Relaxed structures from a DFT study of these cases:
- solid W(iPr-amd)(C5Me5)(CO)2; molecular crystal, 4 formula units per primitive cell
- gaseous W(iPr-amd)(C5Me5)(CO)2; 4 formula units per primitive cell

They can include metastable forms, forms that only their symmetry keeps from distorting, and reference structures, such as a clean host or a free molecule. Many lattices were held, and may come from another functional.

The crystal (WC20H32N2O2), relaxed in rev-vdW-DF2 with the lattice free:
{"group": "P2_12_12_1", "cell": {"a": 9.092, "b": 13.948, "c": 15.579}, "sites": [["C", "4a", 0.0081, 0.5961, 0.5232], ["C", "4a", 0.0082, 0.5961, 0.9768], ["C", "4a", 0.0431, 0.7294, 0.25], ["C", "4a", 0.1071, 0.2727, 0.6739], ["C", "4a", 0.1071, 0.2727, 0.8261], ["C", "4a", 0.1207, 0.8549, 0.4157], ["C", "4a", 0.1208, 0.8549, 0.0842], ["C", "4a", 0.121, 0.5962, 0.5954], ["C", "4a", 0.1212, 0.5962, 0.9046], ["C", "4a", 0.1223, 0.8237, 0.25], ["C", "4a", 0.1266, 0.5677, 0.75], ["C", "4a", 0.159, 0.8798, 0.325], ["C", "4a", 0.1591, 0.8798, 0.175], ["C", "4a", 0.216, 0.9703, 0.2957], ["C", "4a", 0.216, 0.9703, 0.2043], ["C", "4a", 0.2217, 0.684, 0.5879], ["C", "4a", 0.2219, 0.684, 0.9121], ["C", "4a", 0.2247, 0.4794, 0.25], ["C", "4a", 0.24, 0.9457, 0.6507], ["C", "4a", 0.24, 0.9457, 0.8493], ["H", "4a", 0.0162, 0.8891, 0.4348], ["H", "4a", 0.0163, 0.8891, 0.0651], ["H", "4a", 0.061, 0.1609, 0.5259], ["H", "4a", 0.0612, 0.1609, 0.9741], ["H", "4a", 0.0625, 0.0324, 0.5269], ["H", "4a", 0.0626, 0.0324, 0.9731], ["H", "4a", 0.0647, 0.5952, 0.4605], ["H", "4a", 0.0649, 0.5952, 0.0395], ["H", "4a", 0.071, 0.6865, 0.1929], ["H", "4a", 0.0711, 0.6865, 0.307], ["H", "4a", 0.0775, 0.24, 0.25], ["H", "4a", 0.107, 0.7771, 0.424], ["H", "4a", 0.1071, 0.7771, 0.0759], ["H", "4a", 0.1261, 0.9231, 0.8364], ["H", "4a", 0.1261, 0.923, 0.6638], ["H", "4a", 0.1346, 0.4264, 0.25], ["H", "4a", 0.1561, 0.7502, 0.5928], ["H", "4a", 0.1563, 0.7501, 0.9071], ["H", "4a", 0.1875, 0.116, 0.1641], ["H", "4a", 0.1877, 0.116, 0.3358], ["H", "4a", 0.1884, 0.5305, 0.588], ["H", "4a", 0.1885, 0.5305, 0.912], ["H", "4a", 0.1955, 0.3152, 0.3604], ["H", "4a", 0.1957, 0.3151, 0.1395], ["H", "4a", 0.2056, 0.8785, 0.4612], ["H", "4a", 0.2057, 0.8785, 0.0388], ["H", "4a", 0.212, 0.525, 0.3071], ["H", "4a", 0.2121, 0.525, 0.1929], ["H", "4a", 0.2198, 0.316, 0.4741], ["H", "4a", 0.22, 0.316, 0.0258], ["H", "4a", 0.2492, 0.9619, 0.5819], ["H", "4a", 0.2496, 0.9619, 0.918], ["N", "4a", 0.0506, 0.5927, 0.6799], ["N", "4a", 0.0507, 0.5926, 0.8201], ["O", "4a", 0.1063, 0.3413, 0.6284], ["O", "4a", 0.1064, 0.3413, 0.8715], ["W", "4a", 0.1271, 0.1628, 0.75]]}

A free molecule (20 C, 32 H, 2 N, 2 O and 1 W atoms), relaxed in rev-vdW-DF2:
57
pbc="F F F"
H 3.338 -3.112 1.132
H 2.189 -2.927 -0.216
H 3.119 -1.517 0.37
H 2.63 -0.578 2.731
H 2.824 -2.217 3.414
H 1.328 -1.295 3.712
H -3.995 2.114 1.314
H -3.506 1.103 -0.067
H -2.45 2.434 0.488
H -1.317 2.261 2.806
H -2.892 1.879 3.554
H -1.508 0.779 3.772
H -1.033 -1.508 3.767
H -2.385 -1.919 2.694
H -0.912 -2.923 2.703
H 1.849 2.688 -3.594
H 2.771 2.417 -2.095
H 1.331 3.449 -2.07
H 2.962 -1.486 -2.039
H 3.502 0.2 -1.966
H 2.965 -0.492 -3.513
H -2.42 2.372 -1.908
H -0.994 3.424 -1.868
H -1.534 2.721 -3.409
H -0.308 -2.776 -1.164
H 1.157 -2.808 -2.176
H -0.446 -2.725 -2.936
H -2.562 -1.162 -1.113
H -3.096 0.239 -2.073
H -2.528 -1.233 -2.889
H 1.005 -3.072 1.951
H -3.159 -0.092 2.071
O 3.282 1.33 0.885
O 0.209 3.516 0.956
C 2.188 1.019 0.555
C 0.264 2.389 0.598
N 0.492 -1.225 1.107
N -1.284 0.043 1.149
C 2.599 -2.436 0.677
C 2.104 -1.516 2.963
C -3.135 1.64 0.817
C -2.011 1.445 3.056
C -1.289 -1.894 2.767
C 1.757 2.533 -2.504
C 2.769 -0.477 -2.426
C -1.417 2.52 -2.33
C 0.154 -2.372 -2.08
C -2.358 -0.572 -2.022
C 1.499 -2.116 1.685
C -2.431 0.693 1.784
C -0.703 -1.04 1.679
C 0.906 1.336 -2.207
C 1.363 -0.033 -2.16
C -0.536 1.326 -2.118
C 0.201 -0.876 -2.064
C -0.958 -0.047 -2.038
W 0.41 0.579 -0.113

A free molecule (20 C, 32 H, 2 N, 2 O and 1 W atoms), relaxed in rev-vdW-DF2:
57
pbc="F F F"
H 3.437 -2.961 1.246
H 2.284 -2.868 -0.109
H 3.164 -1.405 0.423
H 2.645 -0.398 2.749
H 2.881 -2.003 3.496
H 1.359 -1.113 3.751
H -4.066 2.022 1.23
H -3.529 0.993 -0.121
H -2.523 2.372 0.411
H -2.974 1.886 3.483
H -1.564 0.828 3.744
H -1.401 2.289 2.74
H -0.971 -1.45 3.805
H -2.334 -1.894 2.758
H -0.849 -2.88 2.761
H 2.693 2.446 -2.169
H 1.217 3.427 -2.172
H 1.761 2.639 -3.674
H 3.501 0.262 -1.961
H 2.995 -0.495 -3.488
H 3.021 -1.444 -1.984
H -2.497 2.221 -1.995
H -1.11 3.325 -1.971
H -1.607 2.561 -3.497
H -0.202 -2.818 -1.071
H 1.264 -2.833 -2.081
H -0.341 -2.831 -2.843
H -2.516 -1.281 -1.076
H -3.095 0.062 -2.091
H -2.469 -1.418 -2.848
H 1.098 -2.968 2.06
H -3.168 -0.134 2.051
O 3.236 1.468 0.847
O 0.095 3.553 0.841
C 2.154 1.109 0.527
C 0.186 2.417 0.523
N 0.529 -1.172 1.146
N -1.289 0.035 1.142
C 2.675 -2.329 0.765
C 2.144 -1.341 3.014
C -3.186 1.564 0.753
C -2.076 1.462 3.005
C -1.238 -1.855 2.815
C 1.675 2.514 -2.579
C 2.794 -0.455 -2.402
C -1.495 2.394 -2.411
C 0.246 -2.429 -2
C -2.328 -0.719 -2.005
C 1.563 -2.008 1.759
C -2.462 0.665 1.75
C -0.675 -1.011 1.706
C 0.867 1.297 -2.245
C 1.372 -0.053 -2.154
C -0.574 1.24 -2.158
C 0.24 -0.933 -2.032
C -0.947 -0.144 -2.035
W 0.392 0.59 -0.129
